Relaxed structures: Al0.9375Ga0.0625Sb/GaSb on InAs(001)

Each layer is strained to the substrate's lattice, and an alloy is one quasirandom cell.

A superlattice of the two layers (Al23Ga25Sb48), relaxed in r2SCAN:
96
Lattice="8.6069 0 0 0 8.6069 0 0 0 37.1002" pbc="T T T"
Al 0 0 0.789
Al 4.304 0 0.789
Al 0 4.303 0.789
Al 4.304 4.303 0.789
Sb 2.152 0.001 2.348
Sb 6.455 0.001 2.347
Sb 2.152 4.302 2.348
Sb 6.455 4.303 2.347
Al 2.152 2.152 3.908
Al 6.455 2.152 3.906
Al 2.152 6.455 3.904
Al 6.455 6.455 3.904
Sb 4.306 2.152 5.467
Sb 8.604 2.152 5.467
Sb 0 6.455 5.461
Sb 4.303 6.455 5.461
Al 4.306 4.307 7.023
Al 8.605 4.307 7.023
Al 4.306 8.604 7.023
Al 8.605 8.604 7.023
Sb 2.152 0 8.577
Sb 2.152 4.303 8.577
Sb 6.455 4.31 8.585
Sb 6.455 8.601 8.585
Al 2.152 2.152 10.135
Al 6.455 2.152 10.139
Al 2.152 6.455 10.132
Ga 6.455 6.455 10.136
Sb 0 2.152 11.694
Sb 4.303 2.152 11.694
Sb 4.309 6.455 11.686
Sb 8.601 6.455 11.686
Al 4.306 4.305 13.249
Al 8.604 4.305 13.249
Al 4.306 8.605 13.249
Al 8.604 8.605 13.249
Sb 6.455 0 14.812
Sb 2.152 4.306 14.807
Sb 6.455 4.304 14.812
Sb 2.152 8.604 14.807
Al 2.152 2.152 16.366
Al 6.455 2.152 16.371
Al 2.152 6.455 16.37
Al 6.455 6.455 16.372
Sb 0.001 2.152 17.925
Sb 4.302 2.152 17.925
Sb 0 6.455 17.927
Sb 4.303 6.455 17.927
Ga 0 0 19.466
Ga 4.303 0 19.466
Ga 0 4.303 19.466
Ga 4.303 4.303 19.466
Sb 2.152 0 21
Sb 6.455 0 21
Sb 2.152 4.303 21
Sb 6.455 4.303 21
Ga 2.152 2.152 22.535
Ga 6.455 2.152 22.534
Ga 2.152 6.455 22.535
Ga 6.455 6.455 22.534
Sb 0 2.152 24.069
Sb 4.304 2.152 24.069
Sb 0 6.455 24.069
Sb 4.304 6.455 24.069
Ga 0 0 25.604
Ga 4.303 0 25.604
Ga 0 4.303 25.604
Ga 4.303 4.303 25.604
Sb 2.152 0 27.136
Sb 6.455 0 27.136
Sb 2.152 4.303 27.136
Sb 6.455 4.303 27.136
Ga 2.152 2.152 28.669
Ga 6.455 2.152 28.669
Ga 2.152 6.455 28.669
Ga 6.455 6.455 28.669
Sb 0 2.152 30.201
Sb 4.303 2.152 30.201
Sb 0 6.455 30.201
Sb 4.303 6.455 30.2
Ga 0 0 31.733
Ga 4.304 0 31.733
Ga 0 4.304 31.733
Ga 4.304 4.304 31.733
Sb 2.152 0 33.264
Sb 6.455 0 33.264
Sb 2.152 4.303 33.264
Sb 6.455 4.303 33.264
Ga 2.152 2.152 34.796
Ga 6.455 2.152 34.796
Ga 2.152 6.455 34.796
Ga 6.455 6.455 34.796
Sb 0 2.152 36.334
Sb 4.303 2.152 36.334
Sb 0 6.455 36.334
Sb 4.303 6.455 36.334
